Relaxed point defects in CO2 (Cmce)

Each is one defect in a periodic cell, named by the atoms that it adds and removes. Nearby atoms may have rearranged, and its site needn't be the most stable one. Unless it was free, the lattice is the bulk crystal's, which may come from another functional.

B in place of one C atom (BC15O32, charge -1), relaxed in r2SCAN+rVV10:
48
Lattice="0 -9.5134 0 5.2838 -4.7567 6.4337 -5.2838 -4.7567 6.4337" pbc="T T T"
O -0.02 -8.479 0.677
O 0.003 -3.903 0.861
O 0.002 -6.272 2.473
O 0.007 -11.011 2.608
C -0.004 -7.277 3.061
C 0.002 -2.47 3.248
O -0.009 -8.238 3.73
O -2.592 -10.41 3.891
O 2.592 -10.395 3.902
O -2.503 -5.735 3.862
O 2.495 -5.733 3.86
O -0.002 -3.449 3.891
O -2.629 -12.896 5.701
O 2.627 -12.902 5.69
O -2.861 -7.968 5.738
O 2.868 -7.965 5.734
O 0.008 -10.564 5.845
O -0.008 -5.723 5.771
C -2.796 -11.973 6.394
C 2.808 -11.99 6.396
C 0.007 -9.542 6.41
C -5.28 -9.441 6.428
C -2.794 -7.038 6.444
C 2.79 -7.039 6.444
C -0.003 -4.757 6.427
O 0.006 -8.521 6.976
O 0.003 -13.305 7.083
O -2.897 -11.023 7.067
O 2.918 -11.047 7.078
O -2.666 -6.136 7.172
O 2.648 -6.142 7.176
O -0.021 -15.644 8.873
O -2.542 -13.271 8.961
O 2.525 -13.274 8.969
O -2.514 -8.584 8.975
O 2.539 -8.6 8.95
O 0 -10.714 9.126
C 0.001 -16.533 9.634
C -2.62 -14.211 9.645
C 2.612 -14.22 9.644
C -2.648 -9.537 9.638
C 2.657 -9.546 9.626
C -0.003 -11.697 9.762
O -0.006 -12.728 10.304
O 0.024 -7.901 10.395
O 0.005 -14.98 11.997
O -0.012 -10.574 12.14
B -0.015 -9.527 12.844

B in place of one C atom (BC15O32, charge +1, atomic moments summing to 1.7 μB), loosely relaxed in r2SCAN+rVV10:
48
Lattice="0 -9.5134 0 5.2838 -4.7567 6.4337 -5.2838 -4.7567 6.4337" pbc="T T T"
O -0.022 -8.41 0.297
O 0.004 -3.875 0.624
O 0.001 -6.325 2.36
O 0.002 -10.853 2.455
C 0.001 -11.801 3.137
C -2.561 -9.488 3.176
C 2.561 -9.487 3.175
C 0.001 -7.154 3.186
C -2.59 -4.745 3.248
C 2.591 -4.743 3.248
O -0.001 -3.241 3.816
O -2.664 -10.423 3.868
O 2.663 -10.423 3.868
O -2.465 -5.696 3.912
O 2.464 -5.693 3.915
O 0.002 -7.985 4.004
O -0.001 -10.369 5.697
O -0.001 -5.6 5.674
O -2.867 -12.746 5.796
O 2.848 -12.748 5.797
O -2.687 -8.071 5.753
O 2.693 -8.07 5.751
C -0.003 -14.181 6.373
C 0 -9.473 6.445
C -2.602 -7.129 6.438
C 2.605 -7.127 6.436
C -2.666 -11.824 6.497
C 2.655 -11.826 6.5
O -0.004 -13.246 7.079
O -2.523 -6.183 7.12
O 2.523 -6.181 7.118
O -2.484 -10.908 7.189
O 2.479 -10.91 7.193
O 0.002 -8.581 7.201
O -2.811 -13.307 8.917
O 2.813 -13.308 8.917
O -2.528 -8.539 9.036
O 2.531 -8.538 9.038
O 0.003 -16.006 9.249
O -0.003 -10.96 9.243
C -0.001 -12.036 9.706
C 0.002 -7.385 9.958
O 0.002 -13.101 10.184
O 0.001 -8.388 10.614
O 0.02 -10.339 12.019
B 0.004 -9.031 11.977
O 0 -15.322 12.182
C 0.002 -14.349 12.837

B in place of one C atom (BC15O32, charge +3), loosely relaxed in r2SCAN+rVV10:
48
Lattice="0 -9.5134 0 5.2838 -4.7567 6.4337 -5.2838 -4.7567 6.4337" pbc="T T T"
C 0.008 -4.643 0.074
O -0.095 -3.583 0.579
O -0.255 -10.84 2.217
O 0.045 -5.888 2.656
C -0.081 -2.292 2.929
C 0.015 -6.98 3.073
O -0.01 -8.08 3.474
O 0.117 -3.126 3.674
O 2.419 -10.537 3.784
O -2.805 -5.535 3.797
O -2.849 -10.418 4.072
O 3.036 -5.667 4.136
O -0.157 -10.44 5.477
O -2.432 -7.976 5.605
O 2.395 -8.04 5.747
O -2.824 -12.872 5.878
O 0.316 -5.836 5.898
O 2.661 -12.913 5.999
C -0.126 -9.571 6.262
C -2.63 -7.096 6.343
C 2.824 -7.186 6.361
C 0.084 -4.822 6.438
C -2.68 -11.912 6.532
C 2.63 -11.86 6.518
O 4.905 -13.928 6.858
O -0.134 -13.32 6.973
O 2.607 -10.817 7.042
O -0.08 -8.698 7.038
O 3.213 -6.259 7.039
O -2.853 -6.214 7.087
O -2.547 -10.952 7.188
B 4.567 -5.742 7.302
O 0.042 -11.05 8.742
O 2.752 -8.371 8.924
O -0.084 -15.762 9.009
O 2.464 -13.425 8.953
O -2.445 -13.331 9.015
O -2.579 -8.674 9.053
C -2.645 -14.314 9.614
C 0.06 -11.784 9.649
C 2.606 -9.335 9.579
C 2.433 -14.285 9.749
C -0.032 -7.187 9.709
C -2.411 -9.548 9.807
O 0.024 -8.122 10.41
O 0.077 -12.507 10.573
O 0.092 -15.195 12.431
O 0.182 -10.284 12.632

B in place of one C atom (BC35O72, atomic moments summing to 0.8 μB), relaxed in r2SCAN+rVV10:
108
Lattice="7.9257 -7.135 6.4337 -7.9257 -7.135 6.4337 7.9257 -7.135 -6.4337" pbc="T T T"
O 7.927 -8.583 -3.911
O 5.34 -6.229 -3.95
C 7.926 -9.522 -3.217
C 5.322 -7.161 -3.244
O 7.926 -10.46 -2.522
O 5.299 -8.091 -2.54
O 7.927 -12.837 -0.691
O 13.22 -12.842 -0.687
O 5.278 -10.455 -0.687
O 10.573 -10.453 -0.684
O 2.642 -8.075 -0.692
O 7.927 -8.078 -0.694
O 5.283 -5.704 -0.701
O 2.604 -3.33 -0.682
O 2.521 -12.814 -0.612
C 7.927 -11.895 -0.001
C 0.006 -9.501 -0.003
C 5.279 -9.514 0.004
C 2.642 -7.135 0.001
C 7.926 -7.137 -0.002
C -0.006 -4.764 0.007
C 5.281 -4.763 -0.008
C 2.618 -2.381 -0.001
C 2.58 -11.859 0.058
O 0.004 -13.251 0.729
O 5.263 -13.323 0.683
O 10.586 -13.338 0.696
O 7.927 -10.953 0.689
O 2.639 -10.904 0.726
O -0.005 -8.57 0.701
O 5.281 -8.573 0.695
O 2.641 -6.194 0.693
O -0.017 -3.832 0.709
O 5.291 -15.713 2.518
O 10.584 -15.717 2.525
O 2.654 -13.329 2.526
O 7.933 -13.333 2.517
O 5.285 -10.964 2.514
O 10.59 -10.961 2.515
O -2.659 -8.569 2.532
O 2.638 -8.564 2.535
O 7.918 -8.567 2.542
O -0.003 -6.197 2.527
O 5.286 -6.194 2.538
O -2.648 -3.815 2.518
O 2.641 -3.818 2.527
O -0.012 -10.917 2.56
C 5.29 -16.652 3.212
C 10.579 -16.655 3.22
C 2.649 -14.274 3.212
C 7.931 -14.272 3.212
C 0.001 -11.878 3.223
C 5.286 -11.905 3.206
C 10.589 -11.901 3.208
C -2.657 -9.51 3.224
C 2.639 -9.504 3.227
C 7.931 -9.531 3.201
C -0.004 -7.136 3.222
C 5.277 -7.14 3.223
C -2.652 -4.753 3.214
C 2.64 -4.757 3.221
O 5.29 -17.591 3.906
O 10.576 -17.593 3.916
O 2.647 -15.22 3.896
O 7.931 -15.21 3.907
O 0.014 -12.835 3.893
O 5.287 -12.845 3.898
O 10.591 -12.841 3.9
O 7.944 -10.501 3.851
O -2.657 -10.45 3.917
O 2.64 -10.445 3.918
O -0.005 -8.075 3.916
O 5.267 -8.085 3.91
O -2.656 -5.692 3.909
O 2.639 -5.696 3.915
O 7.942 -17.569 5.727
O 5.285 -15.214 5.741
O 2.647 -12.837 5.739
O 7.931 -12.831 5.736
O 0 -10.455 5.742
O 5.294 -10.511 5.709
O 7.925 -8.158 5.674
O -2.658 -8.071 5.736
O 2.664 -8.087 5.75
C 5.305 -19.031 6.432
C 2.645 -16.647 6.441
C 5.285 -14.273 6.433
C 2.648 -11.895 6.429
C 5.35 -9.554 6.374
C 0 -9.514 6.432
C -2.66 -7.13 6.427
C 2.662 -7.144 6.439
B 7.927 -7.136 6.417
O 5.407 -8.596 7.041
O 5.31 -18.086 7.118
O 2.644 -15.706 7.134
O 0 -13.332 7.124
O 5.284 -13.333 7.126
O -2.646 -10.957 7.117
O 2.649 -10.954 7.121
O -5.29 -8.567 7.113
O 0 -8.572 7.123
O 0.009 -10.958 8.946
O 2.626 -13.322 8.974
C 0.005 -11.89 9.65
C 2.611 -14.254 9.678
O 2.6 -15.186 10.382
O 0.002 -12.823 10.351

One interstitial H atom (C16HO32, charge -1), loosely relaxed in r2SCAN+rVV10:
49
Lattice="0 -9.5134 0 5.2838 -4.7567 6.4337 -5.2838 -4.7567 6.4337" pbc="T T T"
O 0.231 -8.964 0.566
C 0.061 -5.136 0.924
O 0.113 -3.914 1.025
H -0.873 -7.293 1.748
O 0.308 -5.76 2.324
O -0.046 -11.026 2.457
C -0.217 -6.959 2.566
C -2.666 -4.711 3.248
C -0.01 -2.424 3.183
C 2.698 -4.751 3.347
O -0.02 -7.608 3.577
O 2.486 -10.392 3.834
O -2.565 -10.467 3.85
O -2.598 -5.67 3.909
O 0.016 -3.284 3.974
O 2.678 -5.671 4.062
O -0.026 -10.165 5.46
O -2.657 -12.742 5.713
O -2.706 -8.216 5.667
O 2.69 -8.159 5.738
O 2.86 -12.652 5.778
O -0.087 -5.676 5.865
C -0.03 -9.305 6.247
C -2.54 -11.807 6.403
C 2.594 -11.733 6.447
C -2.763 -7.303 6.389
C 2.687 -7.212 6.415
C -0.029 -14.186 6.452
O 5.167 -10.721 6.468
O 0.029 -13.177 7.042
O -0.035 -8.454 7.047
O -2.391 -10.882 7.096
O 2.288 -10.836 7.129
O -2.792 -6.373 7.096
O 2.668 -6.259 7.092
O -2.638 -13.34 8.803
O 2.484 -13.384 8.869
O -0.019 -10.917 9.027
O 2.546 -8.508 9.021
O -0.04 -15.715 9.103
O -2.533 -8.576 9.078
C -2.727 -14.24 9.54
C 2.613 -14.298 9.582
C -0.06 -11.94 9.591
C -0.007 -16.64 9.815
O -0.1 -12.96 10.154
O 0.033 -8.06 10.512
O -0.051 -10.801 12.026
C 0.088 -9.88 12.733

One interstitial H atom (C16HO32, atomic moments summing to 0.9 μB), loosely relaxed in r2SCAN+rVV10:
49
Lattice="0 -9.5134 0 5.2838 -4.7567 6.4337 -5.2838 -4.7567 6.4337" pbc="T T T"
O 0.158 -8.748 0.494
O 0.11 -4.012 0.848
C 0.088 -5.256 1.018
H -0.99 -7.375 1.943
O 0.277 -5.724 2.27
O -0.078 -10.908 2.468
C -0.244 -6.988 2.644
C -0.024 -11.807 3.212
C 2.61 -9.513 3.187
O 0.126 -7.482 3.658
O -2.627 -5.673 3.823
O -2.792 -10.525 3.932
O 2.601 -10.444 3.892
O 2.729 -5.663 4.008
O 0.026 -3.195 3.952
O -0.068 -10.166 5.466
O -2.51 -12.88 5.691
O 2.685 -12.762 5.709
O -2.576 -8.097 5.682
O 2.65 -8.11 5.758
O -0.088 -5.663 5.825
C -0.031 -9.356 6.306
C -2.498 -11.939 6.381
C 2.5 -11.841 6.4
O 5.192 -10.701 6.427
C -2.653 -7.18 6.399
C 2.64 -7.139 6.405
C -0.013 -14.207 6.465
O 0.062 -13.227 7.102
O -2.486 -10.999 7.074
O 2.329 -10.928 7.111
O 0.005 -8.548 7.148
O -2.732 -6.26 7.115
O 2.635 -6.171 7.06
O -0.084 -15.718 8.927
O -2.665 -13.345 8.909
O 2.569 -13.418 8.962
O -0.034 -11.005 9.036
O -2.593 -8.603 8.976
O 2.619 -8.494 8.952
C 2.626 -9.458 9.611
C -0.036 -16.622 9.664
C 2.532 -14.348 9.667
C -0.041 -11.996 9.656
C -2.571 -9.512 9.711
O -0.045 -12.984 10.277
O 0.015 -8.012 10.402
O 0.012 -10.694 12.083
C 0.083 -9.719 12.721

N in place of one O atom (C16NO31, charge -1), loosely relaxed in r2SCAN+rVV10:
48
Lattice="0 -9.5134 0 5.2838 -4.7567 6.4337 -5.2838 -4.7567 6.4337" pbc="T T T"
N -0.176 -8.414 0.706
O -0.048 -3.994 0.794
O 0.146 -11.105 2.525
O 0.089 -6.231 2.58
C -0.001 -7.286 3.069
C -2.606 -4.804 3.176
C 2.636 -4.77 3.211
C 0.048 -2.509 3.235
O -0.081 -8.273 3.697
O -2.435 -10.442 3.859
O -2.552 -5.735 3.875
O 2.638 -5.717 3.89
O -0.05 -3.434 3.945
O 2.621 -10.394 3.957
O -2.658 -12.871 5.681
O 2.548 -12.858 5.669
O 0.082 -10.527 5.832
O -2.851 -7.993 5.794
O 2.775 -7.975 5.777
O -0.019 -5.719 5.752
C -2.731 -11.963 6.408
C 2.826 -12.004 6.418
C -5.24 -9.547 6.381
C 0.03 -9.516 6.411
C -0.029 -4.769 6.431
C 5.19 -14.184 6.513
C -2.75 -7.048 6.475
C 2.691 -7.045 6.48
O -0.022 -8.504 6.994
O -0.043 -13.335 7.112
O 2.959 -11.073 7.117
O -2.748 -11.033 7.118
O -2.605 -6.122 7.168
O 2.558 -6.135 7.197
O 2.62 -8.628 8.909
O -0.009 -15.629 8.971
O -2.538 -13.291 8.986
O 0.031 -10.804 9.026
O -2.646 -8.579 8.96
O 2.347 -13.287 9.051
C 0.004 -16.61 9.608
C -2.604 -14.222 9.685
C 2.606 -14.242 9.667
C -0.028 -11.71 9.763
O 0.017 -8.074 10.243
O -0.089 -12.638 10.463
O 0.141 -15.091 11.959
O -0.016 -10.457 12.299

N in place of one O atom (C16NO31, charge +1), loosely relaxed in r2SCAN+rVV10:
48
Lattice="0 -9.5134 0 5.2838 -4.7567 6.4337 -5.2838 -4.7567 6.4337" pbc="T T T"
O -0.077 -3.706 0.608
O 0.121 -6.306 2.445
O 0.024 -10.851 2.488
C -0.009 -11.794 3.177
C 2.64 -9.444 3.243
C 0.026 -7.178 3.221
C -2.63 -9.676 3.283
C 2.645 -4.614 3.268
O 2.694 -10.393 3.915
O 2.625 -5.573 3.932
O -0.043 -3.225 3.863
O -2.671 -10.627 3.964
O -0.066 -8.057 3.979
O -2.756 -5.467 4.053
O 2.604 -8.021 5.644
O 0.006 -10.418 5.727
O 0.046 -5.693 5.668
O 2.908 -12.891 5.884
O -2.57 -8.235 5.868
O -3.393 -12.865 6.224
C -5.014 -4.826 6.152
C -0.218 -4.729 6.266
C 0.083 -9.497 6.44
C -2.614 -7.21 6.425
C 2.58 -7.124 6.392
C 2.747 -11.926 6.524
C -5.233 -9.479 6.488
N -4.689 -13.318 6.825
C -2.938 -11.872 6.774
O -0.498 -13.274 6.862
O -2.675 -6.179 6.974
O 2.572 -6.226 7.137
O -2.413 -10.952 7.188
O 2.594 -10.965 7.168
O 0.138 -8.578 7.159
O 2.75 -8.612 8.81
O -0.045 -15.692 8.864
O 2.694 -13.483 9.04
O -2.694 -13.245 9
O -0.041 -11.071 8.971
O -2.62 -8.424 9.014
C 0.008 -12.03 9.636
C 2.638 -9.424 9.636
C 0.052 -7.11 9.557
O 0.056 -12.982 10.312
O 0.152 -8.042 10.259
O -0.236 -10.514 12.134
O 0.202 -15.262 12.376

N in place of one O atom (C16NO31, atomic moments summing to 0.7 μB), relaxed in r2SCAN+rVV10:
48
Lattice="0 -9.5134 0 5.2838 -4.7567 6.4337 -5.2838 -4.7567 6.4337" pbc="T T T"
N -0.261 -8.589 0.676
O -0.32 -3.85 0.657
O 0.287 -11.033 2.543
O 0.295 -6.196 2.555
C -2.625 -9.529 3.202
C 2.656 -9.496 3.235
C 0.009 -7.126 3.202
C -0.015 -2.422 3.219
C 2.655 -4.751 3.253
O -2.341 -10.418 3.903
O 2.894 -10.419 3.909
O -0.275 -8.048 3.859
O -2.393 -5.651 3.907
O 2.931 -5.664 3.926
O -0.32 -3.326 3.894
O 2.338 -8.049 5.738
O -3.018 -12.763 5.844
O 2.347 -12.791 5.75
O 0.288 -10.416 5.767
O -2.925 -8.046 5.801
O 0.255 -5.696 5.798
C 2.658 -11.888 6.421
C 0.009 -9.502 6.438
C 2.637 -7.148 6.417
C -0.019 -4.749 6.424
C -2.676 -11.849 6.487
C -2.655 -7.131 6.474
O -0.295 -13.317 7.051
O 2.957 -10.98 7.091
O -2.336 -10.936 7.129
O -0.27 -8.588 7.108
O -2.385 -6.213 7.145
O 2.938 -6.248 7.095
O 2.374 -13.398 8.932
O 0.264 -11.004 8.948
O 2.341 -8.623 8.939
O 0.264 -15.694 8.989
O -2.861 -13.327 8.997
O -2.906 -8.596 9.013
C 0.004 -16.625 9.644
C 0.016 -11.918 9.63
C 2.618 -9.516 9.639
O -0.231 -12.829 10.316
O -0.256 -8.041 10.299
O 0.308 -10.461 12.138
O 0.321 -15.168 12.188
C 0.033 -9.542 12.823
C -0.001 -14.267 12.857

B in place of one C atom (BC15O32, charge +2, atomic moments summing to 0.9 μB), loosely relaxed in r2SCAN+rVV10:
48
Lattice="0 -9.5132 0 5.2836 -4.7566 6.4334 -5.2836 -4.7566 6.4334" pbc="T T T"
O 0.089 -3.874 0.507
O 0.012 -6.632 2.141
O -0.021 -10.824 2.498
C -2.48 -9.47 3.093
C 0.044 -7.269 3.127
C -0.04 -11.779 3.172
C 2.449 -4.769 3.155
C 2.611 -9.686 3.26
C -2.647 -4.693 3.296
O -2.696 -10.337 3.84
O -2.355 -5.677 3.848
O -0.055 -3.226 3.84
O 2.769 -10.65 3.913
O 2.474 -5.628 3.952
O 0.078 -7.918 4.089
B 4.556 -13.254 5.562
O -2.761 -12.728 5.72
O -0.013 -10.303 5.747
O -2.615 -8.04 5.659
O -0.096 -5.613 5.777
O 3.218 -12.741 5.878
O 2.604 -8.299 5.894
O 4.887 -5.074 5.999
C 0.176 -14.154 6.354
C 2.591 -7.268 6.443
C -2.648 -7.105 6.359
C -2.563 -11.875 6.499
C -0.1 -9.434 6.523
O -5.055 -13.498 6.615
C 2.819 -11.842 6.587
O 0.463 -13.178 6.94
O 2.596 -6.232 6.988
O -2.701 -6.169 7.058
O 2.396 -10.994 7.211
O -2.391 -11.025 7.277
O -0.167 -8.571 7.309
O 3.011 -13.357 8.769
O -2.822 -8.633 8.837
O -2.811 -13.486 9.046
O 0.09 -15.93 9.135
O 2.32 -8.472 9.166
O 0.054 -10.921 9.369
C 0.031 -12.025 9.757
C -0.119 -16.746 9.896
O 0.01 -13.121 10.161
O -0.319 -8.178 10.627
O -0.082 -15.413 12.221
C 0.016 -14.388 12.795
